Relaxed structures from a DFT study of interstitial H in amorphous In-Ga-Zn oxide (In:Ga:Zn = 1:1:2)

They can include metastable forms and reference structures, such as a clean host or a free molecule. Learned potentials proposed many of the starting structures, and made any amorphous part.

A periodic cell (Ga18HIn18O90Zn36, charge +1), relaxed in HSE06:
163
Lattice="12.801 0 0 0 12.801 0 0 0 12.801" pbc="T T T"
O 2.023 3.56 0.112
O 10.522 6.311 0.071
In 4.115 8.613 0.087
Zn 1.421 7.321 0.257
O 8.694 11.603 0.443
O 3.692 0.053 0.487
O 8.814 2.062 0.502
O 6.12 2.464 0.638
Zn 3.495 4.766 0.55
O 10.299 8.963 0.593
O 5.373 10.382 0.657
H 3.97 11.939 0.706
O 2.215 9.23 0.789
Zn 0.546 2.558 0.891
O 7.563 4.967 0.902
O 11.074 0.315 1.236
Zn 11.73 5.283 1.168
Ga 7.658 3.211 1.436
O 0.184 11.037 1.364
Zn 5.222 1.046 1.488
O 11.783 3.473 1.46
O 0.386 6.48 1.565
Zn 9.578 7.405 1.604
O 7.653 7.769 1.686
Zn 11.335 9.983 1.755
O 0.905 0.948 1.941
In 10.383 2.098 1.971
O 4.881 7.924 1.957
Ga 2.606 0.523 2.15
O 4.692 4.756 2.126
Zn 6.295 9.595 2.204
In 6.279 6.189 2.261
Zn 8.886 11.675 2.328
O 3.702 1.923 2.491
Ga 12.338 12.549 2.533
O 3.008 11.602 2.649
In 1.564 10.054 2.735
O 8.925 3.303 2.808
O 10.659 6.356 2.871
O 5.63 12.704 3.008
Ga 12.403 7.065 3.106
O 12.458 8.928 3.088
O 7.794 10.317 3.176
O 10.729 11.342 3.18
Ga 4.445 3.372 3.318
O 8.421 0.437 3.509
O 11.447 1.184 3.697
Ga 4.229 8.313 3.664
O 6.142 2.696 3.931
O 7.563 5.528 3.902
O 5.15 9.897 3.946
Ga 4.406 11.569 3.886
In 9.657 4.831 4.041
O 2.479 8.653 4.037
O 0.521 11.626 4.014
Ga 6.726 0.893 4.118
O 5.063 6.856 4.36
O 11.613 3.971 4.6
O 0.372 6.448 4.617
In 11.843 10.201 4.726
In 10.048 0.079 4.776
O 3.506 3.995 4.788
Ga 8.167 9.786 4.8
Ga 12.329 2.316 4.867
O 9.946 9.205 4.904
O 1.295 1.79 5.036
Zn 7.004 3.949 5.173
Zn 6.769 6.688 5.234
O 3.453 12.2 5.308
Zn 1.554 12.587 5.449
Zn 4.258 5.579 5.63
In 1.509 7.733 5.736
O 6.199 0.33 5.813
O 8.806 3.692 5.819
O 10.146 6.184 5.77
O 7.71 8.224 5.809
Ga 2.41 2.99 5.888
In 12.252 5.285 6.098
Ga 9.601 7.852 6.063
O 0.209 9.261 6.145
O 11.022 11.573 6.093
O 8.964 0.65 6.409
O 11.586 1.757 6.476
O 6.086 5.274 6.476
O 7.946 10.708 6.485
Zn 4.373 0.367 6.647
O 3.084 6.71 6.665
Zn 9.738 2.353 6.949
O 1.186 3.989 6.893
Ga 7.499 12.534 6.926
O 3.617 2.189 7.011
Zn 9.384 4.978 7.152
Zn 9.873 10.516 7.298
O 0.348 6.69 7.417
Zn 6.86 9.289 7.408
O 1.002 12.249 7.404
Zn 11.85 0.003 7.477
Zn 0.879 10.363 7.554
O 11.177 4.387 7.707
O 10.068 8.541 7.702
Zn 12.592 2.871 7.938
Zn 3.721 7.901 8.025
Zn 1.823 5.45 8.139
Zn 6.57 5.962 8.238
Zn 11.927 7.896 8.261
O 5.127 9.328 8.302
O 2.465 9.474 8.273
O 4.341 12.71 8.514
O 8.401 5.44 8.685
O 7.302 7.959 8.733
O 7.466 12.49 8.724
O 10.507 11.596 8.774
O 9.499 2.164 8.893
O 12.369 1.15 9.032
In 3.788 2.289 9.017
O 12.669 9.517 9.11
In 3.795 10.805 9.249
Zn 9.216 0.23 9.339
Zn 1.139 0.07 9.414
O 2.521 6.784 9.411
Zn 8.565 3.676 9.614
O 2.872 4.157 9.631
Zn 11.414 5.105 9.578
O 5.204 6.325 9.607
In 9.132 7.54 9.567
O 12.785 3.77 9.775
Zn 6 0.205 9.853
O 11.125 6.94 9.858
In 1.683 8.553 10.037
Ga 11.316 10.459 9.982
In 5.785 8.439 10.169
O 2.43 1.349 10.293
O 5.381 2.03 10.266
In 11.18 2.262 10.433
Ga 3.608 5.69 10.568
O 10.064 9.262 10.647
O 1.972 11.436 10.643
O 10.178 4.075 10.812
O 3.693 9.072 10.787
O 4.89 11.627 10.866
In 1.462 3.095 11.016
O 7.353 4.01 11.088
O 9.946 0.582 11.154
Zn 6.321 5.763 11.289
O 8.152 6.81 11.299
Zn 3.335 12.772 11.349
O 7.246 9.715 11.404
O 12.028 11.248 11.456
O 6.94 0.081 11.748
Ga 5.868 3.06 11.684
O 0.408 8.42 11.698
O 4.739 4.543 11.755
Zn 11.23 7.854 11.779
O 12.669 1.8 11.88
O 5.669 7.49 12.051
Ga 6.277 11.176 12.069
In 9.011 5.097 12.166
Zn 9.212 10.112 12.171
Zn 11.664 0.135 12.252
O 2.977 6.454 12.264
In 0.954 10.457 12.296
Ga 8.594 0.467 12.419
Zn 7.415 8.103 12.63

A periodic cell (Ga18HIn18O90Zn36, charge +1), relaxed in r2SCAN:
163
Lattice="12.801 0 0 0 12.801 0 0 0 12.801" pbc="T T T"
O 1.995 3.552 0.137
O 10.511 6.307 0.092
In 4.07 8.488 0.088
Zn 1.373 7.307 0.25
O 3.727 0.467 0.362
O 8.862 11.583 0.452
O 8.733 2.064 0.578
Zn 3.476 4.748 0.564
O 10.31 8.947 0.588
O 6.022 2.534 0.719
O 5.27 10.297 0.716
O 2.195 9.212 0.792
Zn 0.484 2.529 0.873
Zn 5.544 0.675 1.047
O 7.533 4.975 0.952
O 11.112 0.346 1.242
Zn 11.72 5.27 1.175
O 0.189 11.034 1.344
O 11.74 3.46 1.442
Ga 7.566 3.217 1.556
O 0.384 6.455 1.576
Zn 9.57 7.419 1.618
H 3.726 11.247 1.619
O 7.639 7.814 1.705
Zn 11.33 10 1.733
Ga 2.756 0.742 1.877
O 0.979 0.931 1.874
In 10.337 2.085 2.017
O 4.849 7.859 1.975
O 4.65 4.753 2.133
Zn 6.353 9.527 2.184
In 6.255 6.184 2.284
Zn 8.952 11.666 2.336
O 3.181 11.555 2.385
Ga 12.415 12.573 2.502
In 1.556 10.018 2.717
O 8.931 3.343 2.847
O 10.654 6.386 2.887
O 5.753 12.682 2.855
O 3.647 1.779 2.998
Ga 12.405 7.063 3.118
O 12.459 8.925 3.07
O 7.823 10.338 3.165
O 10.787 11.354 3.183
Ga 4.474 3.325 3.288
O 8.505 0.484 3.449
O 11.515 1.18 3.692
Ga 4.247 8.333 3.682
O 6.267 2.746 3.804
Ga 4.536 11.636 3.819
O 7.57 5.561 3.919
O 5.193 9.918 3.889
Ga 6.77 0.925 3.998
O 0.62 11.604 3.966
In 9.672 4.862 4.06
O 2.498 8.687 4.068
O 5.085 6.896 4.411
O 11.634 3.99 4.595
O 0.394 6.466 4.629
In 11.866 10.209 4.715
In 10.088 0.106 4.788
O 3.578 4.018 4.796
Ga 8.168 9.8 4.797
Ga 12.347 2.337 4.875
O 9.954 9.223 4.904
O 1.293 1.79 5.081
Zn 7.022 3.961 5.156
O 3.47 12.153 5.19
Zn 6.792 6.7 5.273
Zn 1.591 12.621 5.397
Zn 4.283 5.58 5.641
O 6.194 0.305 5.686
Ga 2.457 3 5.847
O 8.813 3.707 5.835
O 10.165 6.192 5.798
In 1.533 7.749 5.774
O 7.721 8.243 5.825
In 12.276 5.292 6.114
Ga 9.617 7.866 6.068
O 11.05 11.579 6.104
O 0.178 9.249 6.166
O 8.952 0.66 6.405
Zn 4.354 0.357 6.545
O 11.564 1.759 6.468
O 6.114 5.261 6.487
O 7.94 10.725 6.487
O 3.1 6.682 6.692
O 1.213 3.982 6.889
Ga 7.466 12.553 6.88
O 3.662 2.172 6.97
Zn 9.73 2.366 6.954
Zn 9.395 4.979 7.18
Zn 9.865 10.529 7.291
O 0.373 6.697 7.446
Zn 6.861 9.298 7.413
O 1.032 12.264 7.368
Zn 11.862 0.006 7.464
Zn 0.868 10.387 7.541
O 11.191 4.384 7.722
O 10.073 8.557 7.714
Zn 12.612 2.864 7.932
Zn 3.747 7.878 8.035
Zn 1.853 5.426 8.136
Zn 6.574 5.968 8.238
Zn 11.932 7.909 8.244
O 2.442 9.436 8.234
O 5.12 9.33 8.292
O 4.336 12.678 8.415
O 8.405 5.447 8.707
O 7.301 7.964 8.738
O 7.426 12.533 8.701
O 10.464 11.61 8.777
O 9.482 2.172 8.892
O 12.353 1.133 9.016
In 3.806 2.289 8.991
O 12.655 9.542 9.098
In 3.752 10.797 9.232
Zn 9.188 0.244 9.326
Zn 1.141 0.07 9.384
O 2.524 6.763 9.422
Zn 8.55 3.677 9.635
O 2.881 4.147 9.616
Zn 11.443 5.108 9.596
O 5.205 6.322 9.601
In 9.139 7.51 9.567
Zn 5.893 0.188 9.723
O 12.791 3.753 9.772
O 11.155 6.943 9.863
In 1.652 8.531 10.015
Ga 11.285 10.462 9.971
O 2.427 1.332 10.23
In 5.776 8.443 10.174
O 5.402 1.993 10.285
In 11.159 2.256 10.427
Ga 3.613 5.673 10.567
O 10.044 9.25 10.642
O 1.986 11.442 10.61
O 10.172 4.083 10.816
O 3.684 9.069 10.783
O 4.915 11.654 10.812
In 1.475 3.058 11.018
O 7.335 3.995 11.11
O 9.828 0.594 11.174
Zn 6.329 5.745 11.285
O 8.165 6.794 11.32
O 7.211 9.742 11.442
O 12.012 11.262 11.433
Zn 3.306 12.784 11.413
Ga 5.838 3.043 11.735
O 0.386 8.416 11.697
O 4.713 4.541 11.753
Zn 11.218 7.838 11.786
O 12.65 1.766 11.861
O 5.689 7.46 12.055
Ga 6.133 11.113 12.12
Zn 11.598 0.12 12.244
In 8.997 5.052 12.223
Zn 9.205 10.092 12.159
O 6.738 0.069 12.289
O 2.97 6.469 12.283
In 0.954 10.469 12.27
Ga 8.549 0.452 12.521
Zn 7.434 8.09 12.631

A periodic cell (Ga18HIn18O90Zn36, charge +1), relaxed in HSE06:
163
Lattice="12.801 0 0 0 12.801 0 0 0 12.801" pbc="T T T"
O 1.989 3.557 0.116
O 10.511 6.295 0.081
In 4.076 8.492 0.089
Zn 1.383 7.314 0.251
O 3.733 0.464 0.371
O 8.917 11.585 0.464
O 8.775 2.051 0.566
Zn 3.483 4.735 0.562
O 10.308 8.938 0.588
O 6.064 2.53 0.701
O 5.277 10.276 0.709
O 2.203 9.219 0.785
Zn 0.492 2.525 0.869
O 7.565 4.976 0.934
Zn 5.549 0.68 1.058
O 11.14 0.362 1.245
Zn 11.723 5.273 1.174
O 0.19 11.026 1.336
Ga 7.615 3.217 1.501
O 11.759 3.465 1.457
O 0.373 6.474 1.57
Zn 9.567 7.403 1.607
H 3.707 11.253 1.626
O 7.631 7.789 1.697
Zn 11.319 10.01 1.731
Ga 2.761 0.745 1.88
O 0.987 0.927 1.873
In 10.365 2.094 2.009
O 4.851 7.837 1.965
O 4.668 4.738 2.138
Zn 6.339 9.506 2.195
In 6.263 6.163 2.275
O 3.166 11.556 2.388
Zn 8.915 11.656 2.354
Ga 12.424 12.574 2.499
In 1.542 10.013 2.705
O 8.934 3.327 2.834
O 10.646 6.37 2.883
O 5.728 12.692 2.881
O 3.631 1.81 2.978
Ga 12.389 7.066 3.109
O 12.444 8.927 3.072
O 7.81 10.309 3.182
O 10.774 11.354 3.182
Ga 4.477 3.329 3.319
O 8.473 0.458 3.48
O 11.505 1.181 3.699
Ga 4.231 8.319 3.659
Ga 4.517 11.629 3.823
O 6.229 2.729 3.89
O 7.564 5.549 3.91
O 5.157 9.911 3.875
Ga 6.747 0.921 4.03
O 2.481 8.668 4.027
O 0.614 11.604 3.95
In 9.661 4.848 4.057
O 5.072 6.902 4.408
O 11.622 3.987 4.605
O 0.373 6.463 4.617
In 11.866 10.22 4.705
In 10.083 0.099 4.773
O 3.569 4.022 4.818
Ga 8.176 9.796 4.814
Ga 12.339 2.337 4.88
O 9.96 9.234 4.932
O 1.284 1.8 5.093
Zn 7.014 3.963 5.185
Zn 6.784 6.702 5.248
O 3.467 12.164 5.194
Zn 1.586 12.623 5.394
Zn 4.273 5.599 5.645
O 6.194 0.295 5.718
In 1.514 7.745 5.735
O 8.814 3.709 5.837
O 10.157 6.195 5.781
O 7.725 8.236 5.825
Ga 2.449 3.003 5.863
In 12.269 5.293 6.105
Ga 9.616 7.863 6.071
O 0.222 9.28 6.124
O 11.054 11.588 6.086
O 8.961 0.646 6.395
O 11.567 1.77 6.473
O 6.107 5.285 6.489
O 7.942 10.717 6.495
Zn 4.352 0.356 6.563
O 3.08 6.718 6.674
Zn 9.725 2.353 6.946
O 1.208 3.996 6.89
Ga 7.48 12.546 6.885
O 3.639 2.172 7.001
Zn 9.406 4.985 7.17
Zn 9.886 10.525 7.278
O 0.356 6.709 7.417
Zn 6.863 9.291 7.42
O 1.024 12.257 7.373
Zn 11.868 0.017 7.459
Zn 0.879 10.374 7.543
O 11.197 4.403 7.719
O 10.074 8.546 7.713
Zn 12.605 2.878 7.935
Zn 3.725 7.905 8.024
Zn 1.838 5.46 8.122
Zn 6.581 5.967 8.243
Zn 11.925 7.894 8.27
O 5.124 9.324 8.307
O 2.452 9.462 8.271
O 4.325 12.649 8.424
O 8.411 5.447 8.699
O 7.435 12.545 8.701
O 7.305 7.968 8.753
O 10.481 11.601 8.771
O 9.492 2.172 8.889
O 12.359 1.143 9.02
In 3.801 2.329 9.007
O 12.662 9.528 9.1
Zn 9.203 0.24 9.321
In 3.767 10.793 9.26
Zn 1.16 0.083 9.372
O 2.522 6.777 9.421
Zn 8.555 3.676 9.629
O 2.873 4.161 9.628
Zn 11.424 5.098 9.6
O 5.204 6.316 9.604
In 9.138 7.522 9.57
Zn 5.88 0.19 9.695
O 12.784 3.755 9.783
O 11.136 6.935 9.87
In 1.669 8.541 10.026
Ga 11.298 10.459 9.968
O 2.434 1.351 10.228
In 5.773 8.431 10.171
O 5.402 2.002 10.272
In 11.162 2.251 10.422
Ga 3.608 5.682 10.569
O 10.052 9.254 10.636
O 1.997 11.449 10.637
O 10.168 4.066 10.821
O 3.695 9.07 10.79
O 4.931 11.663 10.819
In 1.462 3.059 11.015
O 7.336 3.996 11.102
O 9.834 0.591 11.17
Zn 6.322 5.74 11.276
O 8.162 6.796 11.307
O 12.024 11.259 11.428
Zn 3.315 12.797 11.415
O 7.218 9.737 11.453
Ga 5.845 3.046 11.725
O 4.715 4.535 11.75
O 0.402 8.425 11.689
Zn 11.219 7.844 11.789
O 12.643 1.774 11.853
O 5.678 7.46 12.039
Ga 6.136 11.104 12.123
Zn 11.6 0.118 12.24
In 9.001 5.071 12.19
Zn 9.207 10.088 12.161
O 6.762 0.041 12.334
O 2.975 6.469 12.28
In 0.956 10.471 12.269
Ga 8.57 0.437 12.527
Zn 7.416 8.076 12.626

A periodic cell (Ga18HIn18O90Zn36, charge +1), relaxed in r2SCAN:
163
Lattice="12.801 0 0 0 12.801 0 0 0 12.801" pbc="T T T"
O 2.009 3.587 0.133
O 10.551 6.321 0.06
In 4.117 8.596 0.073
Zn 1.427 7.294 0.231
O 3.586 0.43 0.383
O 8.708 11.599 0.439
O 8.846 2.092 0.467
Zn 3.508 4.758 0.543
O 6.156 2.465 0.648
O 10.288 8.97 0.579
O 5.475 10.258 0.679
O 2.201 9.192 0.765
Zn 0.565 2.563 0.912
O 7.587 4.985 0.923
O 11.089 0.305 1.224
Zn 11.755 5.285 1.153
Zn 5.17 0.988 1.279
O 0.199 11.05 1.335
Ga 7.675 3.216 1.446
O 11.797 3.48 1.463
O 0.413 6.469 1.564
Zn 9.596 7.412 1.602
O 7.658 7.796 1.71
Zn 11.369 9.977 1.71
O 4.85 7.85 1.937
Ga 2.656 0.497 1.979
O 0.929 0.975 1.971
In 10.396 2.094 1.968
O 4.686 4.664 2.114
Zn 6.365 9.4 2.179
In 6.258 6.141 2.28
Zn 9.012 11.668 2.296
Ga 12.378 12.556 2.529
O 3.023 11.577 2.602
O 3.887 1.667 2.736
In 1.576 10.04 2.7
O 8.934 3.288 2.823
O 10.675 6.363 2.859
H 6.467 11.821 2.905
O 5.783 12.532 3.008
Ga 12.427 7.064 3.105
O 12.459 8.928 3.063
O 7.681 10.498 3.177
O 10.756 11.339 3.165
Ga 4.455 3.288 3.322
O 8.445 0.454 3.477
O 11.468 1.18 3.681
Ga 4.214 8.239 3.66
O 6.199 2.704 3.947
O 7.599 5.531 3.916
O 5.165 9.825 3.939
Ga 4.314 11.448 3.899
In 9.679 4.838 4.038
O 2.474 8.647 4.017
O 0.523 11.607 4.017
Ga 6.799 0.96 4.167
O 5.116 6.764 4.258
O 11.629 3.968 4.6
O 0.386 6.465 4.628
In 11.828 10.182 4.716
In 10.061 0.113 4.801
O 3.511 3.971 4.777
O 9.893 9.2 4.795
Ga 8.123 9.832 4.763
Ga 12.338 2.31 4.867
O 1.293 1.766 5.056
Zn 7.021 3.974 5.192
Zn 6.77 6.691 5.24
O 3.429 12.097 5.342
Zn 1.545 12.587 5.419
Zn 4.257 5.553 5.601
O 6.165 0.296 5.781
O 8.821 3.7 5.824
O 10.162 6.199 5.778
In 1.534 7.744 5.777
O 7.676 8.256 5.771
Ga 2.417 2.978 5.894
Ga 9.578 7.872 6.006
In 12.282 5.284 6.104
O 10.993 11.557 6.094
O 0.136 9.216 6.184
O 8.883 0.696 6.378
O 11.534 1.704 6.444
O 6.09 5.271 6.471
O 3.269 6.912 6.483
O 7.937 10.72 6.473
Zn 4.346 0.334 6.63
O 1.163 3.952 6.887
Ga 7.46 12.529 6.935
O 3.628 2.153 6.99
Zn 9.721 2.364 6.96
Zn 9.389 4.997 7.153
Zn 9.846 10.522 7.309
Zn 6.835 9.298 7.385
O 0.98 12.254 7.404
O 0.383 6.653 7.464
Zn 0.872 10.364 7.542
Zn 11.832 12.792 7.486
O 11.168 4.341 7.706
O 10.057 8.562 7.652
Zn 12.585 2.854 7.913
Zn 3.742 7.867 8.027
Zn 6.566 5.974 8.223
Zn 11.929 7.917 8.181
O 2.447 9.436 8.238
O 5.128 9.35 8.305
Zn 1.534 5.214 8.488
O 4.357 12.712 8.507
O 8.4 5.439 8.686
O 7.303 7.953 8.692
O 7.439 12.448 8.737
O 10.515 11.626 8.763
O 9.459 2.137 8.9
O 12.371 1.216 9.024
In 3.827 2.217 9.014
O 12.658 9.518 9.088
Zn 9.172 0.199 9.349
In 3.761 10.796 9.251
Zn 1.153 0.078 9.375
O 2.522 6.707 9.369
In 9.136 7.548 9.539
Zn 8.557 3.681 9.595
Zn 11.431 5.114 9.556
O 5.226 6.332 9.605
O 0.222 4.013 9.653
O 2.962 4.096 9.677
O 11.135 6.955 9.814
Zn 5.984 0.176 9.891
In 1.661 8.482 9.993
Ga 11.326 10.469 9.969
O 5.472 2.04 10.232
In 5.797 8.46 10.161
O 2.416 1.314 10.264
In 11.112 2.218 10.429
Ga 3.649 5.67 10.555
O 10.07 9.273 10.629
O 1.972 11.422 10.585
O 10.23 4.078 10.774
O 3.668 9.037 10.768
O 4.883 11.594 10.873
In 1.491 3.068 11.02
O 7.399 4.017 11.104
O 9.925 0.536 11.152
Zn 6.354 5.774 11.294
O 8.186 6.822 11.303
O 7.271 9.732 11.37
O 12.052 11.265 11.435
Zn 3.293 12.717 11.432
Ga 5.897 3.054 11.684
Zn 11.235 7.85 11.745
O 0.394 8.391 11.679
O 6.889 0.09 11.824
O 4.788 4.551 11.775
O 12.638 1.851 11.853
O 5.705 7.492 12.046
Zn 9.201 10.117 12.142
Ga 6.248 11.154 12.096
In 9.042 5.087 12.165
O 2.997 6.441 12.249
Zn 11.69 0.132 12.252
In 0.987 10.44 12.26
Ga 8.575 0.471 12.433
Zn 7.443 8.127 12.625

A periodic cell (Ga18HIn18O90Zn36, charge +1), relaxed in HSE06:
163
Lattice="12.801 0 0 0 12.801 0 0 0 12.801" pbc="T T T"
O 2.013 3.573 0.111
O 10.543 6.306 0.053
In 4.127 8.614 0.073
Zn 1.438 7.3 0.228
O 3.583 0.412 0.397
O 8.865 2.07 0.476
Zn 3.509 4.749 0.53
O 8.746 11.601 0.451
O 6.186 2.462 0.631
O 10.288 8.961 0.58
O 5.489 10.243 0.672
O 2.21 9.201 0.751
Zn 0.573 2.555 0.903
O 7.605 4.978 0.915
O 11.12 0.323 1.226
Zn 11.757 5.288 1.153
Zn 5.145 1.037 1.273
O 0.203 11.043 1.326
Ga 7.705 3.212 1.426
O 11.812 3.481 1.461
O 0.403 6.487 1.557
Zn 9.587 7.399 1.592
O 7.643 7.779 1.705
Zn 11.361 9.986 1.711
O 4.845 7.833 1.92
Ga 2.658 0.488 1.99
O 0.939 0.974 1.978
In 10.421 2.103 1.96
O 4.693 4.652 2.115
Zn 6.354 9.388 2.191
In 6.258 6.125 2.274
Zn 8.975 11.665 2.32
Ga 12.384 12.559 2.529
O 3.007 11.574 2.621
O 3.88 1.682 2.727
In 1.567 10.037 2.685
O 8.953 3.284 2.811
O 10.669 6.353 2.855
H 6.447 11.808 2.959
Ga 12.413 7.07 3.095
O 12.448 8.932 3.064
O 5.766 12.516 3.057
O 7.661 10.483 3.204
O 10.744 11.342 3.16
Ga 4.454 3.292 3.339
O 8.42 0.437 3.511
Ga 4.197 8.222 3.634
O 11.457 1.184 3.687
O 7.599 5.52 3.905
O 5.13 9.807 3.933
Ga 4.297 11.435 3.913
O 6.181 2.694 3.979
In 9.676 4.83 4.037
O 2.457 8.626 3.97
O 0.515 11.611 4.004
Ga 6.777 0.952 4.192
O 5.114 6.761 4.236
O 11.623 3.969 4.61
O 0.366 6.464 4.617
In 11.83 10.194 4.705
In 10.059 0.11 4.791
O 3.511 3.971 4.793
O 9.898 9.212 4.819
Ga 8.131 9.829 4.783
Ga 12.332 2.311 4.871
O 1.285 1.774 5.066
Zn 7.019 3.978 5.2
Zn 6.769 6.694 5.215
O 3.429 12.1 5.354
Zn 1.542 12.588 5.419
Zn 4.252 5.574 5.598
In 1.516 7.744 5.736
O 6.173 0.316 5.821
O 8.821 3.699 5.825
O 10.155 6.203 5.764
O 7.683 8.25 5.772
Ga 2.412 2.98 5.904
Ga 9.581 7.872 6.011
In 12.281 5.285 6.098
O 0.178 9.248 6.143
O 10.998 11.563 6.076
O 8.904 0.673 6.384
O 11.537 1.714 6.448
O 3.26 6.959 6.445
O 6.086 5.291 6.464
O 7.936 10.716 6.483
Zn 4.345 0.336 6.65
O 1.161 3.963 6.881
Ga 7.474 12.527 6.944
O 3.609 2.154 7.014
Zn 9.717 2.353 6.955
Zn 9.4 5.001 7.142
Zn 9.867 10.521 7.297
O 0.372 6.663 7.439
Zn 6.839 9.294 7.396
O 0.969 12.249 7.413
Zn 11.836 0.003 7.483
Zn 0.877 10.354 7.547
O 11.175 4.359 7.704
O 10.06 8.556 7.653
Zn 12.58 2.872 7.915
Zn 3.716 7.902 7.999
Zn 6.572 5.968 8.223
Zn 11.922 7.897 8.211
O 5.129 9.348 8.319
O 2.456 9.467 8.275
Zn 1.524 5.23 8.487
O 4.348 12.704 8.524
O 8.403 5.435 8.675
O 7.306 7.955 8.706
O 7.449 12.454 8.741
O 10.532 11.618 8.758
O 9.465 2.137 8.899
O 12.374 1.239 9.029
In 3.829 2.232 9.026
O 12.664 9.501 9.09
Zn 9.186 0.193 9.344
In 3.773 10.8 9.275
Zn 1.163 0.091 9.368
O 2.528 6.723 9.356
In 9.13 7.558 9.548
Zn 8.563 3.682 9.59
Zn 11.418 5.103 9.566
O 5.231 6.321 9.607
O 0.237 4.043 9.655
O 2.966 4.101 9.679
O 11.11 6.945 9.823
Zn 5.989 0.176 9.892
In 1.683 8.488 10.004
Ga 11.337 10.461 9.966
O 5.47 2.043 10.232
In 5.788 8.444 10.155
O 2.418 1.332 10.261
In 11.104 2.207 10.43
Ga 3.648 5.674 10.547
O 10.075 9.275 10.624
O 1.976 11.429 10.61
O 10.229 4.061 10.783
O 3.676 9.04 10.777
O 4.887 11.6 10.882
In 1.482 3.075 11.009
O 7.406 4.016 11.1
O 9.931 0.536 11.151
Zn 6.348 5.771 11.286
O 8.18 6.818 11.297
O 7.273 9.721 11.376
O 12.059 11.26 11.428
Zn 3.293 12.731 11.435
Ga 5.907 3.06 11.676
Zn 11.234 7.852 11.749
O 0.408 8.398 11.668
O 6.915 0.063 11.819
O 12.635 1.858 11.836
O 4.795 4.545 11.77
O 5.687 7.493 12.029
In 9.038 5.096 12.146
Zn 9.204 10.111 12.145
Ga 6.252 11.143 12.089
Zn 11.695 0.13 12.247
O 2.987 6.425 12.231
In 0.986 10.439 12.257
Ga 8.589 0.457 12.437
Zn 7.418 8.113 12.621
